Relaxed structures from a DFT study of the reaction H2S(g) → SH* + H* (dissociative adsorption) at the two atoms of one dimer (bare Ge and bare Ge) on otherwise H-covered Ge(001)-2×1

They can include metastable forms and reference structures, such as a clean host or a free molecule. Learned potentials proposed many of the starting structures, and made any amorphous part.

A slab (Ge112H48S), relaxed in r2SCAN+rVV10 with the first 64 atoms held:
161
Lattice="16.001 0 0 0 16.001 0 0 0 25" pbc="T T F"
H 2 0.829 6
H 6 0.829 6
H 10.001 0.829 6
H 14.001 0.829 6
H 2 3.171 6
H 6 3.171 6
H 10.001 3.171 6
H 14.001 3.171 6
H 2 4.829 6
H 6 4.829 6
H 10.001 4.829 6
H 14.001 4.829 6
H 2 7.171 6
H 6 7.171 6
H 10.001 7.171 6
H 14.001 7.171 6
H 2 8.83 6
H 6 8.83 6
H 10.001 8.83 6
H 14.001 8.83 6
H 2 11.172 6
H 6 11.172 6
H 10.001 11.172 6
H 14.001 11.172 6
H 2 12.83 6
H 6 12.83 6
H 10.001 12.83 6
H 14.001 12.83 6
H 2 15.172 6
H 6 15.172 6
H 10.001 15.172 6
H 14.001 15.172 6
Ge 2 2 7
Ge 6 2 7
Ge 10.001 2 7
Ge 14.001 2 7
Ge 2 6 7
Ge 6 6 7
Ge 10.001 6 7
Ge 14.001 6 7
Ge 2 10.001 7
Ge 6 10.001 7
Ge 10.001 10.001 7
Ge 14.001 10.001 7
Ge 2 14.001 7
Ge 6 14.001 7
Ge 10.001 14.001 7
Ge 14.001 14.001 7
Ge 0 2 8.414
Ge 4 2 8.414
Ge 8.001 2 8.414
Ge 12.001 2 8.414
Ge 0 6 8.414
Ge 4 6 8.414
Ge 8.001 6 8.414
Ge 12.001 6 8.414
Ge 0 10.001 8.414
Ge 4 10.001 8.414
Ge 8.001 10.001 8.414
Ge 12.001 10.001 8.414
Ge 0 14.001 8.414
Ge 4 14.001 8.414
Ge 8.001 14.001 8.414
Ge 12.001 14.001 8.414
Ge 4.032 0 9.824
Ge 7.972 0 9.823
Ge 12.033 -0.001 9.823
Ge 15.969 0 9.822
Ge 4.027 4 9.821
Ge 7.973 4.001 9.824
Ge 12.033 4.001 9.825
Ge 15.962 4.002 9.826
Ge 4.026 8 9.819
Ge 7.975 8 9.819
Ge 12.039 7.999 9.823
Ge 15.963 8 9.823
Ge 4.026 12.002 9.82
Ge 7.974 12 9.823
Ge 12.037 12.001 9.822
Ge 15.963 11.999 9.825
Ge 1.999 0 11.149
Ge 1.995 3.999 11.148
Ge 1.996 8 11.147
Ge 10.005 7.998 11.146
Ge 1.996 12.001 11.149
Ge 10.002 0 11.152
Ge 10.003 4.002 11.157
Ge 10.007 12.003 11.15
Ge 6.003 0.001 11.321
Ge 14.002 0 11.321
Ge 5.999 3.992 11.313
Ge 13.995 4.011 11.333
Ge 6 7.999 11.305
Ge 14.003 8 11.331
Ge 5.998 12.01 11.31
Ge 13.998 11.99 11.332
Ge 1.998 2 12.513
Ge 10.006 1.999 12.516
Ge 1.991 6 12.511
Ge 10.038 6.008 12.524
Ge 1.993 10 12.511
Ge 10.049 9.996 12.509
Ge 1.998 14 12.513
Ge 10.005 14.001 12.517
Ge 6.002 2 12.786
Ge 13.997 2.001 12.781
Ge 5.989 5.999 12.764
Ge 13.968 6.008 12.808
Ge 5.987 10.002 12.755
Ge 13.971 9.993 12.805
Ge 6.001 14.001 12.784
Ge 13.998 13.999 12.781
Ge 8.109 5.966 14.047
Ge 8.116 10.032 14.016
Ge 0.115 2 14.072
Ge 3.882 1.998 14.071
Ge 8.122 1.999 14.074
Ge 11.885 2.009 14.079
Ge 0.107 6.001 14.07
Ge 3.88 5.993 14.064
Ge 11.871 6.122 14.147
Ge 11.874 9.877 14.141
Ge 0.109 9.999 14.07
Ge 3.882 10.005 14.064
Ge 0.115 14 14.073
Ge 3.882 14.002 14.071
Ge 8.12 14.003 14.076
Ge 11.885 13.991 14.079
Ge 8.983 8.007 15.099
Ge 0.75 0 15.333
Ge 3.246 -0.001 15.334
Ge 8.76 0 15.338
Ge 11.257 0 15.334
Ge 0.748 4.003 15.331
Ge 3.244 3.997 15.331
Ge 8.786 3.994 15.333
Ge 11.283 4.038 15.315
Ge 0.749 8 15.334
Ge 3.248 7.999 15.318
Ge 0.75 11.997 15.332
Ge 3.246 12.002 15.33
Ge 8.787 11.995 15.316
Ge 11.286 11.959 15.31
Ge 11.455 8.004 15.785
H 0.218 -0.001 16.776
H 3.784 0 16.776
H 8.221 -0.001 16.779
H 11.783 0 16.78
H 0.22 3.999 16.776
H 3.786 4.006 16.773
H 8.221 4.017 16.767
H 11.773 3.99 16.775
H 0.235 8 16.784
H 3.808 8.001 16.76
H 6.468 8.144 16.804
H 8.221 11.948 16.755
H 0.222 11.999 16.777
H 3.791 11.994 16.771
H 11.766 12.005 16.773
S 7.709 8.039 17.324
H 7.805 9.372 17.51

A slab (Ge112H48S), relaxed in r2SCAN+rVV10 with the first 64 atoms held:
161
Lattice="16.001 0 0 0 16.001 0 0 0 25" pbc="T T F"
H 2 0.829 6
H 6 0.829 6
H 10.001 0.829 6
H 14.001 0.829 6
H 2 3.171 6
H 6 3.171 6
H 10.001 3.171 6
H 14.001 3.171 6
H 2 4.829 6
H 6 4.829 6
H 10.001 4.829 6
H 14.001 4.829 6
H 2 7.171 6
H 6 7.171 6
H 10.001 7.171 6
H 14.001 7.171 6
H 2 8.83 6
H 6 8.83 6
H 10.001 8.83 6
H 14.001 8.83 6
H 2 11.172 6
H 6 11.172 6
H 10.001 11.172 6
H 14.001 11.172 6
H 2 12.83 6
H 6 12.83 6
H 10.001 12.83 6
H 14.001 12.83 6
H 2 15.172 6
H 6 15.172 6
H 10.001 15.172 6
H 14.001 15.172 6
Ge 2 2 7
Ge 6 2 7
Ge 10.001 2 7
Ge 14.001 2 7
Ge 2 6 7
Ge 6 6 7
Ge 10.001 6 7
Ge 14.001 6 7
Ge 2 10.001 7
Ge 6 10.001 7
Ge 10.001 10.001 7
Ge 14.001 10.001 7
Ge 2 14.001 7
Ge 6 14.001 7
Ge 10.001 14.001 7
Ge 14.001 14.001 7
Ge 0 2 8.414
Ge 4 2 8.414
Ge 8.001 2 8.414
Ge 12.001 2 8.414
Ge 0 6 8.414
Ge 4 6 8.414
Ge 8.001 6 8.414
Ge 12.001 6 8.414
Ge 0 10.001 8.414
Ge 4 10.001 8.414
Ge 8.001 10.001 8.414
Ge 12.001 10.001 8.414
Ge 0 14.001 8.414
Ge 4 14.001 8.414
Ge 8.001 14.001 8.414
Ge 12.001 14.001 8.414
Ge 4.032 0 9.824
Ge 7.971 0 9.824
Ge 12.033 -0.001 9.823
Ge 15.969 0 9.821
Ge 4.028 4 9.821
Ge 7.972 4.002 9.825
Ge 12.032 4.001 9.825
Ge 15.963 4.001 9.824
Ge 4.027 8 9.82
Ge 7.974 8 9.82
Ge 12.039 7.999 9.823
Ge 15.965 8 9.822
Ge 4.027 12.002 9.82
Ge 7.973 12 9.823
Ge 12.036 12.002 9.821
Ge 15.965 12 9.824
Ge 2 0 11.149
Ge 1.996 4 11.148
Ge 1.996 8 11.147
Ge 10.004 7.997 11.145
Ge 1.997 12.001 11.148
Ge 10.007 12.002 11.15
Ge 10.002 0 11.152
Ge 10.002 4.004 11.158
Ge 6.003 0 11.322
Ge 14.002 0 11.32
Ge 5.999 3.995 11.315
Ge 13.996 4.009 11.329
Ge 6 7.998 11.308
Ge 14.004 7.999 11.328
Ge 5.998 12.008 11.311
Ge 13.999 11.992 11.327
Ge 1.998 2.001 12.512
Ge 10.006 2 12.516
Ge 1.993 6.001 12.511
Ge 10.033 6.009 12.527
Ge 1.994 10 12.51
Ge 10.046 9.995 12.509
Ge 1.998 14.001 12.511
Ge 10.006 13.999 12.516
Ge 6.002 2 12.786
Ge 13.998 2.001 12.779
Ge 5.987 6 12.769
Ge 13.973 6.005 12.8
Ge 5.983 10 12.759
Ge 13.976 9.996 12.796
Ge 6 14 12.785
Ge 13.999 14 12.778
Ge 8.113 10.029 14.02
Ge 0.115 2.001 14.07
Ge 3.881 2 14.071
Ge 8.122 1.998 14.074
Ge 11.887 2.009 14.076
Ge 0.107 6.002 14.066
Ge 3.877 5.998 14.069
Ge 8.104 5.969 14.057
Ge 11.878 6.117 14.137
Ge 11.882 9.882 14.13
Ge 0.109 9.999 14.065
Ge 3.878 10.001 14.068
Ge 0.115 14.001 14.07
Ge 3.88 14.002 14.071
Ge 8.119 14.002 14.076
Ge 11.887 13.993 14.077
Ge 8.995 8.007 15.097
Ge 0.75 0 15.33
Ge 3.245 0 15.332
Ge 8.762 0 15.338
Ge 11.258 0 15.333
Ge 0.747 4.004 15.329
Ge 3.243 3.999 15.331
Ge 8.788 3.994 15.332
Ge 11.286 4.038 15.311
Ge 0.747 8.001 15.328
Ge 3.243 8 15.327
Ge 0.748 11.997 15.328
Ge 3.243 12.002 15.329
Ge 8.792 11.993 15.314
Ge 11.291 11.959 15.306
Ge 11.463 8.005 15.758
H 0.217 -0.001 16.774
H 3.782 0 16.775
H 8.224 -0.001 16.78
H 11.786 0 16.779
H 0.217 4 16.773
H 3.782 4.004 16.773
H 8.23 4.014 16.77
H 11.777 3.993 16.772
H 0.221 8.001 16.775
H 3.786 8.002 16.769
H 8.232 11.944 16.757
H 0.218 11.999 16.773
H 3.782 11.998 16.772
H 11.771 12.001 16.77
S 7.855 8.179 17.394
H 8.017 9.518 17.463
H 8.992 7.951 18.083

A slab (Ge112H48S), relaxed in r2SCAN+rVV10 with the first 64 atoms held:
161
Lattice="16.001 0 0 0 16.001 0 0 0 25" pbc="T T F"
H 2 0.829 6
H 6 0.829 6
H 10.001 0.829 6
H 14.001 0.829 6
H 2 3.171 6
H 6 3.171 6
H 10.001 3.171 6
H 14.001 3.171 6
H 2 4.829 6
H 6 4.829 6
H 10.001 4.829 6
H 14.001 4.829 6
H 2 7.171 6
H 6 7.171 6
H 10.001 7.171 6
H 14.001 7.171 6
H 2 8.83 6
H 6 8.83 6
H 10.001 8.83 6
H 14.001 8.83 6
H 2 11.172 6
H 6 11.172 6
H 10.001 11.172 6
H 14.001 11.172 6
H 2 12.83 6
H 6 12.83 6
H 10.001 12.83 6
H 14.001 12.83 6
H 2 15.172 6
H 6 15.172 6
H 10.001 15.172 6
H 14.001 15.172 6
Ge 2 2 7
Ge 6 2 7
Ge 10.001 2 7
Ge 14.001 2 7
Ge 2 6 7
Ge 6 6 7
Ge 10.001 6 7
Ge 14.001 6 7
Ge 2 10.001 7
Ge 6 10.001 7
Ge 10.001 10.001 7
Ge 14.001 10.001 7
Ge 2 14.001 7
Ge 6 14.001 7
Ge 10.001 14.001 7
Ge 14.001 14.001 7
Ge 0 2 8.414
Ge 4 2 8.414
Ge 8.001 2 8.414
Ge 12.001 2 8.414
Ge 0 6 8.414
Ge 4 6 8.414
Ge 8.001 6 8.414
Ge 12.001 6 8.414
Ge 0 10.001 8.414
Ge 4 10.001 8.414
Ge 8.001 10.001 8.414
Ge 12.001 10.001 8.414
Ge 0 14.001 8.414
Ge 4 14.001 8.414
Ge 8.001 14.001 8.414
Ge 12.001 14.001 8.414
Ge 4.032 0 9.824
Ge 7.972 0 9.823
Ge 12.034 0 9.823
Ge 15.969 0 9.821
Ge 4.028 4 9.821
Ge 7.973 4.001 9.824
Ge 12.033 4.001 9.825
Ge 15.962 4.002 9.825
Ge 4.027 8 9.82
Ge 7.975 8 9.819
Ge 12.039 7.999 9.823
Ge 15.964 8 9.822
Ge 4.027 12.002 9.819
Ge 7.973 12 9.823
Ge 12.037 12.001 9.822
Ge 15.964 12 9.825
Ge 2 0 11.148
Ge 1.996 4 11.148
Ge 1.996 8 11.146
Ge 10.004 7.998 11.146
Ge 1.997 12.001 11.148
Ge 10.007 12.003 11.15
Ge 10.003 0.001 11.151
Ge 10.003 4.003 11.157
Ge 6.003 0 11.321
Ge 14.003 0 11.32
Ge 5.999 3.993 11.313
Ge 13.996 4.01 11.332
Ge 6.001 7.998 11.306
Ge 14.004 8 11.33
Ge 5.998 12.01 11.31
Ge 13.998 11.991 11.331
Ge 1.998 2 12.512
Ge 10.007 2 12.515
Ge 1.992 6.001 12.51
Ge 10.037 6.007 12.524
Ge 1.994 10 12.51
Ge 10.048 9.996 12.509
Ge 1.999 14.001 12.512
Ge 10.007 14.001 12.515
Ge 6.003 2 12.785
Ge 13.998 2.001 12.78
Ge 5.989 5.999 12.764
Ge 13.97 6.008 12.805
Ge 5.987 10.002 12.756
Ge 13.973 9.993 12.802
Ge 6.002 14.001 12.784
Ge 13.999 14 12.78
Ge 8.107 5.963 14.05
Ge 8.116 10.034 14.02
Ge 0.115 2.001 14.07
Ge 3.882 1.999 14.07
Ge 8.123 1.999 14.073
Ge 11.886 2.009 14.077
Ge 0.108 6.002 14.069
Ge 3.88 5.994 14.064
Ge 11.873 6.12 14.144
Ge 11.877 9.878 14.137
Ge 0.11 9.999 14.068
Ge 3.882 10.005 14.063
Ge 0.116 14.001 14.071
Ge 3.882 14.003 14.07
Ge 8.121 14.004 14.074
Ge 11.887 13.992 14.077
Ge 8.99 8.006 15.091
Ge 0.751 0 15.331
Ge 3.246 0 15.332
Ge 8.762 0 15.337
Ge 11.258 0 15.332
Ge 0.749 4.003 15.33
Ge 3.244 3.997 15.331
Ge 8.788 3.992 15.333
Ge 11.285 4.037 15.314
Ge 0.75 8.001 15.332
Ge 3.249 8 15.318
Ge 0.75 11.998 15.329
Ge 3.245 12.002 15.329
Ge 8.791 11.998 15.316
Ge 11.289 11.959 15.307
Ge 11.457 8.002 15.777
H 0.219 -0.001 16.775
H 3.784 0 16.774
H 8.222 -0.001 16.779
H 11.785 -0.001 16.778
H 0.22 4 16.775
H 3.785 4.005 16.772
H 8.225 4.015 16.767
H 11.775 3.991 16.774
H 0.234 8.001 16.782
H 3.806 8.001 16.761
H 0.223 11.999 16.775
H 3.785 11.995 16.771
H 8.229 11.953 16.756
H 11.768 12.004 16.771
H 6.549 8.25 16.893
S 7.799 8.038 17.358
H 7.995 9.351 17.591
